Relaxed crystal structures

YNi2Ga (P63/mmc), relaxed in r2SCAN+rVV10:
{"group": "P6_3/mmc", "cell": {"a": 4.093, "c": 8.876}, "sites": [["Y", "2c", "1/3", "2/3", 0.25], ["Ni", "4f", "1/3", "2/3", 0.5596], ["Ga", "2a", 0, 0, 0]]}

Y2GaSn (P21/m), relaxed in r2SCAN+rVV10:
{"group": "P2_1/m", "cell": {"a": 5.975, "b": 4.119, "c": 8.668, "beta": 107.68}, "sites": [["Y", "2e", 0.1981, 0.25, 0.4255], ["Y", "2e", 0.7189, 0.25, 0.9362], ["Ga", "2e", 0.1218, 0.25, 0.7923], ["Sn", "2e", 0.6268, 0.25, 0.2892]]}

YGa (Cmcm), no spin, relaxed in r2SCAN+rVV10:
{"group": "Cmcm", "cell": {"a": 4.323, "b": 10.805, "c": 4.051}, "sites": [["Y", "4c", 0, 0.1389, 0.25], ["Ga", "4c", 0, 0.4251, 0.25]]}

Y2GaSn (P21/m), relaxed in PBEsol:
{"group": "P2_1/m", "cell": {"a": 5.936, "b": 4.093, "c": 8.598, "beta": 107.86}, "sites": [["Y", "2e", 0.1987, 0.25, 0.4254], ["Y", "2e", 0.7193, 0.25, 0.936], ["Ga", "2e", 0.1215, 0.25, 0.7924], ["Sn", "2e", 0.6265, 0.25, 0.2892]]}

YZr2Ga (Cmcm), relaxed in r2SCAN+rVV10:
{"group": "Cmcm", "cell": {"a": 4.294, "b": 20.74, "c": 4.206}, "sites": [["Y", "4c", 0, 0.194, 0.25], ["Zr", "4c", 0, 0.5563, 0.25], ["Zr", "4c", 0, 0.9407, 0.25], ["Ga", "4c", 0, 0.3415, 0.25]]}

YZr2Ga (P4/mmm), relaxed in r2SCAN+rVV10:
{"group": "P4/mmm", "cell": {"a": 4.433, "c": 4.447}, "sites": [["Ga", "1a", 0, 0, 0], ["Y", "1c", 0.5, 0.5, 0], ["Zr", "2e", 0, 0.5, 0.5]]}

Ba2PtGa (R3m), relaxed in r2SCAN+rVV10:
{"group": "R3m", "cell": {"a": 4.483, "c": 25.746}, "sites": [["Ba", "3a", 0, 0, 0], ["Ba", "3a", 0, 0, 0.1649], ["Pt", "3a", 0, 0, 0.4162], ["Ga", "3a", 0, 0, 0.749]]}

Ba2PtGa (Amm2), relaxed in r2SCAN+rVV10:
{"group": "Amm2", "cell": {"a": 4.426, "b": 5.025, "c": 11.425}, "sites": [["Ba", "2a", 0, 0, 0.14], ["Ba", "2b", 0.5, 0, 0.8464], ["Pt", "2a", 0, 0, 0.4356], ["Ga", "2b", 0.5, 0, 0.5386]]}

Sr2PdGa (R3m), relaxed in r2SCAN+rVV10:
{"group": "R3m", "cell": {"a": 4.409, "c": 23.736}, "sites": [["Sr", "3a", 0, 0, 0], ["Sr", "3a", 0, 0, 0.1726], ["Pd", "3a", 0, 0, 0.4183], ["Ga", "3a", 0, 0, 0.7533]]}

Sr2PdGa (Amm2), relaxed in r2SCAN+rVV10:
{"group": "Amm2", "cell": {"a": 4.431, "b": 4.643, "c": 11.334}, "sites": [["Sr", "2a", 0, 0, 0.14], ["Sr", "2b", 0.5, 0, 0.8531], ["Pd", "2a", 0, 0, 0.4428], ["Ga", "2b", 0.5, 0, 0.5504]]}

YNi2Ga (Pnma), relaxed in r2SCAN+rVV10:
{"group": "Pnma", "cell": {"a": 7.139, "b": 6.429, "c": 5.474}, "sites": [["Y", "4c", 0.0332, 0.25, 0.1543], ["Ni", "8d", 0.1714, 0.0587, 0.5834], ["Ga", "4c", 0.3772, 0.25, 0.8433]]}
